Relaxed crystal structures

Zr5As2Te4 (R-3m), relaxed in r2SCAN:
{"group": "R-3m", "cell": {"a": 3.897, "c": 62.635}, "sites": [["Zr", "3a", 0, 0, 0], ["Zr", "6c", 0, 0, 0.0619], ["Zr", "6c", 0, 0, 0.4423], ["As", "6c", 0, 0, 0.2483], ["Te", "6c", 0, 0, 0.1385], ["Te", "6c", 0, 0, 0.3634]]}

Zr5As2Te4 (C2/m), relaxed in r2SCAN:
{"group": "C2/m", "cell": {"a": 20.184, "b": 3.959, "c": 6.968, "beta": 96.94}, "sites": [["Zr", "2a", 0, 0, 0], ["Zr", "4i", 0.1809, 0, 0.0738], ["Zr", "4i", 0.6814, 0, 0.543], ["As", "4i", 0.2453, 0, 0.7533], ["Te", "4i", 0.0853, 0, 0.3639], ["Te", "4i", 0.5869, 0, 0.8501]]}

Zr4Co2In3Sn2 (P2/m), relaxed in r2SCAN:
{"group": "P2/m", "cell": {"a": 7.531, "b": 3.284, "c": 9.081, "beta": 93.29}, "sites": [["Zr", "2m", 0.2921, 0, 0.5584], ["Zr", "2m", 0.3162, 0, 0.145], ["Co", "2n", 0.4309, 0.5, 0.3651], ["In", "1b", 0, 0.5, 0], ["In", "2n", 0.0502, 0.5, 0.3306], ["Sn", "2n", 0.3409, 0.5, 0.8507]]}

Zr4Co2In3Sn2 (Pbam), relaxed in r2SCAN:
{"group": "Pbam", "cell": {"a": 17.789, "b": 7.451, "c": 3.364}, "sites": [["In", "2a", 0, 0, 0], ["Zr", "4g", 0.2188, 0.2825, 0], ["Zr", "4g", 0.4172, 0.1621, 0], ["Co", "4h", 0.3058, 0.0696, 0.5], ["In", "4h", 0.5676, 0.1746, 0.5], ["Sn", "4h", 0.8415, 0.0428, 0.5]]}

Zr3SnN (Pm-3m), relaxed in r2SCAN:
{"group": "Pm-3m", "cell": {"a": 4.516}, "sites": [["Sn", "1a", 0, 0, 0], ["N", "1b", 0.5, 0.5, 0.5], ["Zr", "3c", 0, 0.5, 0.5]]}
